Monoclinic Rb4RhO4 from first principles

This crystal was derived from Cs4RhO4 (C2/m; itself a constructed crystal) by replacing Cs by Rb.

Method
VASP relaxed the cell in HSE06, with PBE PAW potentials (O, Rb_sv, Rh_pv), a 520 eV cutoff, Gaussian smearing of 0.02 eV, 25% exact exchange screened at 0.2 1/Å, and energies, forces and stresses corrected to twice the k-points along each axis by r2SCAN's change. A copy was also relaxed with r2SCAN (VASP) and the machine-learned potential MACE-MPA-0.

Computing times, on virtual CPUs of a shared Intel Xeon server
Method | k-points | One run
HSE06 (VASP) | 2×2×2 | 5.3 min on 8 CPUs
r2SCAN (VASP) | 5×5×4 | 4 min on 4 CPUs
SCAN (VASP) | 5×5×4 | 13 min on 2 CPUs
TASK (VASP) | 5×5×4 | 37 min on 2 CPUs
M06-SX (VASP) | 3×3×2 | 4.5 min on 16 CPUs
MACE-MPA-0 | n/a | under 1 s on 1 CPU
One run is the wall time to compute the 9-atom cell from scratch, at fixed geometry with those k-points, plus any analysis of its bands, orbitals and charges, which differs between methods. Semilocal runs correct the energies, forces and stresses of HSE06 (VASP) for a coarse k-mesh, and a single run's time leaves them out.

The HSE06 k-mesh is coarse, which can put its gap about 0.1 eV off. The spins were started parallel, and another order may lie lower. A review of the runs doubts the spin moment per atom, band gap and formation energy from LDA (ABINIT), as the run may have ended in a false, metastable or unconverged electronic or spin state.

Structure
data_Rb4RhO4
_symmetry_space_group_name_H-M 'C2/m'
_symmetry_Int_Tables_number 12
_cell_length_a 9.692
_cell_length_b 6.536
_cell_length_c 6.431
_cell_angle_alpha 90
_cell_angle_beta 107.08
_cell_angle_gamma 90
loop_
_atom_site_label
_atom_site_fract_x
_atom_site_fract_y
_atom_site_fract_z
O1 0.1053 0.2051 0.1911
Rh1 0 0 0
Rb1 0.1909 0 0.5858
Rb2 0.3791 0 0.1411

Stability
At 0 K, MACE-MPA-0 finds no imaginary vibration in a supercell of 72 atoms.

Properties
Property | HSE06 | r2SCAN | MACE-MPA-0
Band gap (eV) | 2.52 | 1.13 | n/a
Formation energy (eV/atom) | −1.144 | −1.319 | −1.216
Spin moment per atom (μB) | 0.33 | 0.33 | n/a
Volume per atom (Å³) | 21.63 | 21.19 | 22.38

In HSE06 the conduction edge is mainly Rh d and O p. LDA in the program ABINIT disagrees on the spin moment per atom, giving 0.01 μB. Local-orbital vdW-DF-cx in the program SIESTA disagrees on the band gap, giving 0.45 eV. PBEsol+DMFT in the program w2dynamics has no result, as its self-consistent loop didn't settle.